Relaxed surfaces of LiScSiO4 (Pnma)

Miller indices refer to the conventional cell with roughly a = 10.4 Å, b = 6.0 Å, c = 4.8 Å. A slab's termination, or an adsorbate's site, needn't be the most stable one. Unless it was free, the lattice is the bulk crystal's, which may come from another functional.

A (010) slab (8 Li, 32 O, 8 Sc and 8 Si atoms), relaxed in r2SCAN:
56
Lattice="4.8068 0 0 0 10.4134 0 0 0 26.8409" pbc="T T F"
Li 2.604 5.496 7.569
O 3.758 7.065 7.7
O 3.264 2.062 7.783
O 4.026 4.703 8.71
Si 2.622 1.032 8.841
Si 4.565 6.225 8.828
O 1.358 6.343 8.781
O 3.131 9.913 8.777
O 1.032 1.142 8.982
Sc 4.657 2.767 9.02
Sc 2.555 8.073 9.023
O 3.397 1.65 10.241
O 3.859 6.897 10.196
Li 4.775 0.059 10.333
Li 2.455 5.245 10.534
O 1.047 3.477 10.673
O 1.369 8.624 10.676
O 1.417 0.537 11.945
Sc 2.41 2.332 11.915
O 3.541 4.176 11.881
Si 0.339 4.27 11.929
O 0.989 5.759 11.943
Sc 4.797 7.554 11.946
O 3.667 9.357 11.878
Si 2.065 9.469 11.915
O 1.032 3.464 13.198
O 1.365 8.667 13.189
Li 4.797 0.029 13.374
Li 2.393 5.177 13.467
O 3.435 1.743 13.643
O 3.768 6.953 13.651
Si 2.743 0.937 14.912
Sc 0.006 2.875 14.926
O 3.821 4.67 14.896
Si 4.468 6.151 14.926
Sc 2.393 8.066 14.895
O 3.392 9.861 14.898
O 1.138 1.031 14.96
O 1.264 6.263 14.962
O 3.451 1.729 16.168
O 3.773 6.996 16.165
Li 0.051 10.375 16.307
Li 2.371 5.147 16.508
O 0.994 3.556 16.599
O 1.456 8.723 16.645
Sc 2.254 2.44 17.821
Sc 0.151 7.547 17.818
O 3.436 4.064 17.859
Si 0.219 4.174 18
Si 2.162 9.395 18.013
O 1.622 0.503 18.131
O 0.728 5.708 18.063
O 3.762 9.277 18.06
O 0.861 3.145 19.058
O 1.354 8.555 19.141
Li 0.201 10.124 19.272

A (010) slab (8 Li, 32 O, 8 Sc and 8 Si atoms), relaxed in r2SCAN with the first 22 atoms held:
56
Lattice="4.8068 0 0 0 10.4134 0 0 0 26.6069" pbc="T T F"
O 1.446 0.549 11.928
Sc 2.44 2.349 11.928
O 3.535 4.17 11.928
Si 0.33 4.263 11.928
O 0.957 5.756 11.928
Sc 4.77 7.556 11.928
O 3.675 9.376 11.928
Si 2.073 9.47 11.928
O 1.047 3.459 13.186
O 1.357 8.665 13.186
Li 0 0 13.42
Li 2.403 5.207 13.42
O 3.45 1.748 13.654
O 3.76 6.955 13.654
Si 2.734 0.944 14.913
O 1.132 1.037 14.913
Sc 0.037 2.857 14.913
O 3.85 4.657 14.913
O 1.272 6.244 14.913
Si 4.476 6.151 14.913
Sc 2.367 8.064 14.913
O 3.36 9.864 14.913
Li 4.63 0.386 7.488
Li 2.581 5.593 7.488
O 3.46 1.93 7.62
O 3.751 7.137 7.62
O 4.063 4.727 8.509
O 3.148 9.934 8.509
Si 2.651 1.056 8.725
O 1.056 1.217 8.668
Si 4.56 6.263 8.725
O 1.347 6.423 8.668
Sc 4.663 2.875 9.037
Sc 2.547 8.082 9.037
O 3.365 1.656 10.114
O 3.846 6.862 10.114
O 1.001 3.479 10.61
O 1.402 8.685 10.61
Li 4.732 0.151 10.738
Li 2.479 5.358 10.738
O 3.461 1.791 16.101
O 3.749 6.997 16.101
O 1.015 3.49 16.55
O 1.388 8.697 16.55
Li 0.026 0.036 16.67
Li 2.378 5.243 16.67
O 3.468 4.067 17.821
O 3.742 9.274 17.821
O 1.646 0.515 17.871
Sc 2.285 2.415 17.888
Si 0.249 4.194 17.925
O 0.758 5.722 17.871
Sc 0.119 7.622 17.888
Si 2.154 9.401 17.925
O 0.921 3.24 19.03
O 1.483 8.447 19.03

A (101) slab (12 Li, 48 O, 12 Sc and 12 Si atoms), relaxed in r2SCAN:
84
Lattice="5.9705 0 0 0 11.4692 0 0 0 27.9929" pbc="T T F"
Li 0.176 1.648 7.761
Li 3.086 7.563 7.931
O 1.376 0.368 8.035
O 0.093 5.569 7.967
O 2.814 5.698 7.969
O 4.487 0.841 8.524
Sc 4.435 4.784 8.731
Si 1.413 5.996 8.798
O 1.52 7.623 9.048
O 4.418 8.335 9.008
Sc 4.528 10.398 9.033
O 5.73 2.986 9.248
O 3.225 3.096 9.384
Si 1.497 11.466 9.549
Si 4.433 2.027 9.643
O 2.758 10.438 9.937
O 0.248 10.436 10.033
O 1.445 5.243 10.258
O 4.46 5.893 10.37
Si 4.478 7.51 10.401
Sc 1.476 3.195 10.503
O 1.519 1.123 10.716
Sc 1.505 8.798 10.697
O 4.476 1.45 11.15
O 3.229 7.908 11.403
O 5.743 7.903 11.373
Li 0.064 0.013 11.849
Li 2.948 0.033 11.848
Li 0.015 5.738 11.811
Li 2.972 5.749 11.833
O 0.221 3.61 12.269
O 2.744 3.608 12.273
O 1.517 10.045 12.458
Sc 4.47 2.631 12.921
O 4.491 10.354 12.864
Sc 4.484 8.311 13.121
Si 1.484 4.022 13.264
O 4.471 6.211 13.326
O 1.485 5.641 13.363
O 3.232 1.017 13.72
O 5.749 1.02 13.706
Si 1.509 9.464 13.948
Si 4.495 11.46 14.045
O 0.247 8.437 14.272
O 2.763 8.434 14.287
O 4.471 3.814 14.63
O 1.486 3.244 14.667
Si 4.47 5.433 14.729
Sc 1.499 1.143 14.872
Sc 1.485 6.824 15.072
O 1.505 10.57 15.129
O 4.502 10.879 15.535
O 3.206 5.845 15.724
O 5.73 5.847 15.72
Li 3.05 9.441 16.144
Li 5.934 9.422 16.145
Li 3 3.717 16.182
Li 5.957 3.706 16.16
O 0.244 1.546 16.59
O 2.758 1.551 16.62
O 1.491 8.005 16.843
Sc 4.49 0.657 17.296
O 4.504 8.332 17.277
Sc 4.461 6.26 17.49
Si 1.492 1.945 17.592
O 1.475 3.562 17.623
O 4.431 4.212 17.735
O 3.233 10.488 17.96
O 5.743 10.486 18.056
Si 1.448 7.428 18.35
Si 4.482 9.458 18.443
O 0.239 6.358 18.609
O 2.745 6.469 18.745
O 4.505 1.831 18.945
O 1.432 1.119 18.985
Sc 1.542 10.526 18.96
Si 4.398 3.458 19.195
Sc 1.449 4.67 19.262
O 1.502 8.614 19.469
O 5.799 3.757 20.024
O 3.078 3.886 20.026
O 4.361 9.087 19.958
Li 0.101 1.891 20.062
Li 3.161 7.807 20.231

A (121) slab (20 Li, 80 O, 20 Sc and 20 Si atoms), relaxed in r2SCAN with the first 48 atoms held:
140
Lattice="11.3168 0 0 4.0834 10.7177 0 0 0 27.0793" pbc="T T F"
O 2.483 5.306 11.436
O 7.874 4.792 11.482
Si 3.015 6.835 11.468
Sc 6.944 2.887 11.613
O 5.096 4.044 11.551
O 6.1 1.014 11.696
Sc 8.923 8.237 11.65
O 11.491 1.449 11.973
O 2.807 2.176 11.992
O 10.771 9.236 12.237
O 8.713 2.082 12.378
O 5.36 9.142 12.624
O 7.993 9.869 12.642
O 13.384 10.303 12.919
Sc 10.56 3.081 12.965
Sc 12.54 8.43 13.002
Si 5.152 4.483 13.147
O 11.61 6.525 13.133
O 3.071 7.274 13.065
O 5.684 6.012 13.179
Li 0 0 13.54
Li 5.658 0 13.54
Li 2.042 5.359 13.54
Li 7.7 5.359 13.54
O 8.976 7.18 13.451
Si 6.632 9.759 13.486
Si 8.768 0.958 13.594
O 6.424 3.538 13.628
O 3.79 4.192 13.946
O 9.716 4.706 13.9
Si 10.249 6.235 13.932
O 12.329 3.444 14.015
Sc 2.86 2.287 14.077
Sc 4.84 7.637 14.114
O 2.016 0.414 14.16
O 7.407 0.849 14.437
O 10.041 1.576 14.456
O 6.688 8.636 14.701
O 4.629 1.482 14.842
O 12.593 8.542 15.088
O 3.91 9.269 15.106
Sc 6.477 2.481 15.429
O 9.301 9.703 15.383
O 10.304 6.674 15.529
Sc 8.457 7.83 15.466
Si 12.385 3.883 15.611
O 12.917 5.412 15.643
O 7.526 5.925 15.597
O 5.853 3.31 7.357
O 13.42 10.492 7.756
O 6.032 0.686 7.969
O 11.663 1.458 8.019
O 8.383 7.922 8.138
O 13.848 7.174 8.197
Sc 9.712 9.436 8.236
O 11.229 8.337 8.338
Sc 7.192 4.329 8.364
Si 5.564 2.151 8.466
O 11.882 5.204 8.529
Si 13.379 5.701 8.47
Si 10.461 0.554 8.613
O 5.738 8.522 8.606
Li 7.952 0.949 8.696
Li 2.178 1.37 8.657
O 3.27 4.738 8.729
Li 10.344 6.668 8.678
Li 4.515 6.877 8.675
O 6.49 6.07 8.821
O 9.145 4.59 9.042
Si 7.033 7.622 8.956
Sc 12.99 8.913 9.026
Sc 10.997 3.249 9.146
O 4.145 2.11 9.248
O 9.66 1.77 9.427
O 6.763 2.716 9.549
O 14.866 10.101 9.764
O 1.46 2.788 10.025
O 9.394 9.753 10.215
O 12.024 10.43 10.174
O 2.088 0.261 10.408
Sc 3.37 3.657 10.465
Sc 5.226 9.148 10.469
Si 9.246 5.053 10.644
O 7.177 7.873 10.595
O 9.791 6.583 10.678
O 4.367 7.161 10.667
Li 4.037 0.521 11.029
O 13.066 7.77 10.962
Si 10.697 10.356 11.045
Li 9.643 0.597 11.093
O 10.529 4.129 11.128
Si 1.536 1.584 11.157
Li 6.108 6.18 11.162
Li 11.72 6.016 11.259
Li 3.68 4.701 15.82
Li 9.292 4.538 15.917
Si 13.864 9.134 15.922
Si 4.703 0.361 16.034
O 4.872 6.589 15.952
Li 5.757 10.12 15.986
O 2.334 2.947 16.118
Li 11.364 10.197 16.05
O 11.033 3.557 16.413
O 5.609 4.135 16.401
Si 6.154 5.664 16.435
O 8.224 2.844 16.484
Sc 10.174 1.569 16.611
Sc 12.03 7.061 16.615
O 13.312 10.457 16.672
O 3.376 0.288 16.905
O 6.006 0.965 16.864
O 13.941 7.93 17.054
O 0.535 0.617 17.315
O 8.637 8.001 17.531
O 5.74 8.947 17.652
O 11.255 8.608 17.831
Sc 4.403 7.469 17.933
O 6.255 6.128 18.037
Sc 2.41 1.805 18.054
Si 8.368 3.096 18.123
O 8.91 4.648 18.259
O 12.13 5.979 18.35
Li 10.885 3.84 18.404
Li 5.056 4.049 18.401
Li 13.222 9.347 18.422
Li 7.448 9.769 18.383
O 9.662 2.196 18.474
Si 4.939 10.164 18.467
Si 2.022 5.017 18.61
O 3.518 5.514 18.55
Si 9.837 8.566 18.614
O 4.171 2.381 18.741
Sc 8.208 6.389 18.715
Sc 5.689 1.281 18.843
O 7.018 2.796 18.942
O 1.552 3.544 18.882
O 3.737 9.259 19.061
O 9.368 10.032 19.11
O 1.981 0.226 19.323
O 9.547 7.408 19.722
